Relaxed structures: P4/nmm LaOBr(001) on P21/m TiS3(001)

6 cells of LaOBr(001) on 6 of TiS3(001), with [100] along [1-20]; the film is strained by +2.4% and −3.4% in the plane and +1.2% along its normal. The learned potential PET-MAD placed the film on the substrate, for up to three pairs of terminations. DFT then relaxed up to 6 Å on each side of the interface, with the rest of the substrate held and the rest of the film rigid, and the same atoms of each slab alone.

The interface (36 Br, 36 La, 36 O, 108 S and 36 Ti atoms), relaxed in r2SCAN+rVV10:
252
Lattice="6.8057 4.9879 0 -6.8057 9.9758 0 0 0 60.48" pbc="T T F"
S 0.845 1.92 6.787
S -2.547 4.876 6.783
S 0.856 4.876 6.783
S 4.258 4.876 6.783
S -2.558 6.908 6.787
S 0.845 6.908 6.787
S 4.248 6.908 6.787
S -5.95 9.864 6.783
S -2.547 9.864 6.783
S 0.856 9.864 6.783
S -2.558 11.896 6.787
S 0.845 11.896 6.787
Ti -0.85 5.892 8.283
Ti 2.552 5.892 8.283
Ti 5.955 5.892 8.283
Ti -4.253 10.88 8.283
Ti -0.851 10.88 8.283
Ti 2.552 10.88 8.283
S -0.85 3.399 9.184
S 2.553 3.399 9.184
S -4.253 8.387 9.184
S -0.85 8.387 9.184
S 2.553 8.387 9.184
S -0.85 13.374 9.184
S 0.852 0.9 10.047
S -2.551 5.888 10.047
S 0.852 5.888 10.047
S 4.254 5.888 10.047
S -2.551 10.876 10.047
S 0.852 10.876 10.047
Ti 0.851 3.394 10.943
Ti 4.253 3.394 10.943
Ti -2.552 8.382 10.943
Ti 0.851 8.382 10.943
Ti 4.254 8.382 10.943
Ti 0.851 13.37 10.943
S -0.851 2.369 12.432
S 2.552 2.369 12.432
S -4.253 7.357 12.432
S -0.851 7.357 12.432
S 2.552 7.357 12.432
S -0.851 12.345 12.432
S -0.851 4.398 12.459
S 2.552 4.398 12.459
S 5.955 4.398 12.459
S -4.253 9.386 12.459
S -0.851 9.386 12.459
S 2.552 9.386 12.459
S 0.851 1.03 15.493
S 0.851 3.06 15.521
S -2.552 6.018 15.493
S 0.851 6.018 15.493
S 4.253 6.018 15.493
S -2.552 8.047 15.521
S 0.851 8.047 15.521
S 4.253 8.047 15.521
S -2.552 11.006 15.493
S 0.851 11.006 15.493
S -2.552 13.035 15.521
S 0.851 13.035 15.521
Ti -0.851 2.034 17.009
Ti 2.552 2.034 17.009
Ti -4.253 7.022 17.009
Ti -0.851 7.022 17.009
Ti 2.552 7.022 17.009
Ti -0.851 12.01 17.009
S -0.851 4.532 17.907
S 2.552 4.532 17.907
S 5.955 4.532 17.907
S -4.253 9.519 17.907
S -0.851 9.519 17.907
S 2.552 9.519 17.907
S 0.851 2.034 18.782
S -2.552 7.022 18.782
S 0.851 7.022 18.782
S 4.253 7.022 18.782
S -2.552 12.009 18.782
S 0.851 12.009 18.782
Ti -2.552 4.531 19.68
Ti 0.851 4.531 19.68
Ti 4.253 4.531 19.68
Ti -5.955 9.519 19.68
Ti -2.552 9.519 19.68
Ti 0.851 9.519 19.68
S -0.851 3.506 21.169
S 2.552 3.506 21.169
S -0.851 5.535 21.196
S 2.552 5.535 21.196
S 5.955 5.535 21.196
S -4.253 8.494 21.169
S -0.851 8.494 21.169
S 2.552 8.494 21.169
S -4.253 10.523 21.196
S -0.851 10.523 21.196
S 2.552 10.523 21.196
S -0.851 13.482 21.169
S 0.851 2.167 24.23
S -2.552 7.155 24.23
S 0.851 7.155 24.23
S 4.253 7.155 24.23
S -2.552 12.143 24.23
S 0.851 12.143 24.23
S -2.552 4.196 24.257
S 0.851 4.196 24.257
S 4.253 4.196 24.257
S -5.955 9.184 24.257
S -2.552 9.184 24.257
S 0.851 9.184 24.257
Ti -0.851 3.171 25.746
Ti 2.552 3.171 25.746
Ti -4.253 8.159 25.746
Ti -0.851 8.159 25.746
Ti 2.552 8.159 25.746
Ti -0.851 13.147 25.746
S -0.852 5.653 26.643
S 2.547 5.683 26.634
S 5.961 5.65 26.634
S -0.854 10.647 26.636
S -4.251 10.667 26.643
S 2.555 10.662 26.635
S 0.851 3.17 27.513
S 4.257 3.171 27.515
S -2.552 8.158 27.515
S 0.851 8.157 27.516
S 4.252 8.158 27.515
S 0.851 13.147 27.516
Ti 0.854 0.669 28.413
Ti -2.557 5.652 28.414
Ti 0.847 5.674 28.413
Ti 4.254 5.666 28.397
Ti -2.547 10.665 28.416
Ti 0.851 10.654 28.401
S -0.854 1.753 29.787
S 2.558 4.587 29.785
S -0.875 6.729 29.844
S -4.23 9.588 29.846
S 2.543 9.584 29.845
S -0.841 11.719 29.851
S -0.833 4.698 30.004
S 5.949 4.717 30.005
S -4.258 6.63 29.954
S 2.558 6.611 30.01
S -0.844 9.685 29.952
S -4.271 11.619 30.003
Br 0.286 7.731 33.137
Br -5.436 8.531 33.134
Br -0.875 1.903 33.19
Br 2.528 4.381 33.188
Br -3.112 5.232 33.163
Br -2.038 11.028 33.162
La 1.961 1.479 34.734
La 5.366 3.973 34.731
La -0.305 4.809 34.734
La 3.095 7.302 34.732
La -2.575 8.132 34.729
La 0.828 10.626 34.731
O 0.261 0.229 35.927
O 3.664 2.724 35.93
O 0.828 3.143 35.946
O -2.009 3.563 35.93
O 4.23 5.637 35.944
O 1.394 6.058 35.928
O -1.438 6.473 35.943
O -4.277 6.885 35.924
O 1.963 8.966 35.942
O -0.873 9.378 35.924
O -3.712 9.789 35.942
O -0.308 12.285 35.942
La -0.874 1.896 37.139
La 2.53 4.391 37.139
La -3.141 5.224 37.141
La 0.261 7.718 37.143
La -5.411 8.545 37.142
La -2.009 11.04 37.141
Br 1.962 1.48 38.646
Br 5.365 3.974 38.646
Br -0.306 4.806 38.646
Br 3.096 7.3 38.646
Br -2.575 8.131 38.646
Br 0.828 10.625 38.646
Br -0.874 1.897 40.706
Br 2.529 4.391 40.706
Br -3.142 5.222 40.706
Br 0.26 7.716 40.706
Br -5.411 8.548 40.706
Br -2.008 11.042 40.706
La 1.962 1.482 42.213
La 5.365 3.976 42.213
La -0.307 4.808 42.213
La 3.096 7.302 42.213
La -2.575 8.133 42.213
La 0.827 10.627 42.213
O 0.259 0.234 43.413
O 3.662 2.728 43.413
O 0.827 3.145 43.426
O -2.01 3.559 43.413
O 4.23 5.639 43.426
O 1.393 6.053 43.413
O -1.441 6.47 43.426
O -4.278 6.885 43.413
O 1.962 8.964 43.426
O -0.875 9.379 43.413
O -3.71 9.795 43.426
O -0.307 12.289 43.426
La -0.873 1.899 44.627
La 2.53 4.393 44.627
La -3.141 5.225 44.627
La 0.261 7.719 44.627
La -5.41 8.55 44.627
La -2.007 11.044 44.627
Br 1.962 1.48 46.134
Br 5.365 3.974 46.134
Br -0.306 4.806 46.134
Br 3.096 7.3 46.134
Br -2.575 8.131 46.134
Br 0.828 10.625 46.134
Br -0.874 1.897 48.194
Br 2.529 4.391 48.194
Br -3.142 5.222 48.194
Br 0.26 7.716 48.194
Br -5.411 8.548 48.194
Br -2.008 11.042 48.194
La 1.964 1.484 49.693
La 5.367 3.978 49.693
La -0.304 4.81 49.693
La 3.098 7.303 49.693
La -2.573 8.135 49.693
La 0.83 10.629 49.693
O 0.268 0.238 50.9
O 3.67 2.732 50.9
O 0.833 3.145 50.914
O -2.001 3.563 50.9
O 4.236 5.639 50.914
O 1.402 6.057 50.9
O -1.435 6.47 50.914
O -4.27 6.888 50.9
O 1.968 8.964 50.914
O -0.867 9.382 50.9
O -3.704 9.796 50.914
O -0.301 12.29 50.914
La -0.867 1.902 52.114
La 2.536 4.396 52.114
La -3.136 5.227 52.114
La 0.267 7.721 52.114
La -5.404 8.553 52.114
La -2.001 11.047 52.114
Br 1.965 1.482 53.712
Br 5.368 3.976 53.712
Br -0.303 4.807 53.712
Br 3.1 7.301 53.712
Br -2.572 8.132 53.712
Br 0.831 10.626 53.712

The strained slab of P4/nmm LaOBr(001) alone (36 Br, 36 La and 36 O atoms), relaxed in r2SCAN+rVV10:
108
Lattice="6.8057 4.9879 0 -6.8057 9.9758 0 0 0 33.6" pbc="T T F"
Br -0.876 1.895 6.512
Br 2.527 4.388 6.513
Br -3.145 5.22 6.513
Br 0.258 7.714 6.512
Br -5.413 8.546 6.512
Br -2.01 11.039 6.512
La 1.961 1.482 8.109
La 5.364 3.976 8.109
La -0.308 4.807 8.109
La 3.095 7.302 8.109
La -2.576 8.133 8.108
La 0.826 10.627 8.109
O 0.259 0.233 9.305
O 3.662 2.727 9.305
O 0.825 3.143 9.321
O -2.01 3.558 9.305
O 4.228 5.637 9.322
O 1.394 6.052 9.305
O -1.443 6.468 9.322
O -4.278 6.883 9.305
O 1.96 8.962 9.322
O -0.875 9.377 9.305
O -3.712 9.794 9.322
O -0.309 12.288 9.321
La -0.876 1.896 10.52
La 2.527 4.391 10.519
La -3.144 5.222 10.519
La 0.258 7.716 10.519
La -5.413 8.547 10.519
La -2.01 11.041 10.519
Br 1.959 1.478 12.028
Br 5.362 3.972 12.028
Br -0.309 4.803 12.028
Br 3.093 7.297 12.028
Br -2.578 8.128 12.028
Br 0.825 10.622 12.028
Br -0.877 1.894 14.088
Br 2.526 4.388 14.088
Br -3.146 5.22 14.088
Br 0.257 7.714 14.088
Br -5.414 8.545 14.088
Br -2.011 11.039 14.088
La 1.959 1.48 15.595
La 5.362 3.974 15.595
La -0.31 4.805 15.595
La 3.093 7.299 15.595
La -2.578 8.13 15.595
La 0.825 10.624 15.595
O 0.256 0.232 16.795
O 3.659 2.726 16.795
O 0.824 3.142 16.809
O -2.013 3.557 16.795
O 4.227 5.636 16.809
O 1.39 6.051 16.795
O -1.444 6.467 16.809
O -4.281 6.882 16.795
O 1.958 8.961 16.809
O -0.878 9.376 16.795
O -3.713 9.793 16.809
O -0.31 12.287 16.809
La -0.876 1.897 18.009
La 2.527 4.391 18.009
La -3.144 5.222 18.009
La 0.258 7.716 18.009
La -5.413 8.547 18.009
La -2.01 11.041 18.009
Br 1.959 1.478 19.516
Br 5.362 3.972 19.516
Br -0.309 4.803 19.516
Br 3.093 7.297 19.516
Br -2.578 8.128 19.516
Br 0.825 10.622 19.516
Br -0.877 1.894 21.576
Br 2.526 4.388 21.576
Br -3.146 5.22 21.576
Br 0.257 7.714 21.576
Br -5.414 8.545 21.576
Br -2.011 11.039 21.576
La 1.961 1.482 23.076
La 5.364 3.976 23.076
La -0.307 4.807 23.076
La 3.095 7.301 23.076
La -2.576 8.132 23.076
La 0.827 10.626 23.076
O 0.265 0.235 24.282
O 3.667 2.729 24.282
O 0.83 3.143 24.297
O -2.004 3.56 24.282
O 4.233 5.636 24.297
O 1.399 6.054 24.282
O -1.438 6.468 24.297
O -4.273 6.886 24.282
O 1.965 8.962 24.297
O -0.87 9.38 24.282
O -3.707 9.793 24.297
O -0.304 12.287 24.297
La -0.87 1.9 25.497
La 2.533 4.394 25.497
La -3.139 5.225 25.497
La 0.264 7.719 25.497
La -5.407 8.55 25.497
La -2.004 11.044 25.497
Br 1.962 1.479 27.095
Br 5.365 3.973 27.095
Br -0.306 4.804 27.095
Br 3.097 7.298 27.095
Br -2.575 8.13 27.095
Br 0.828 10.624 27.095
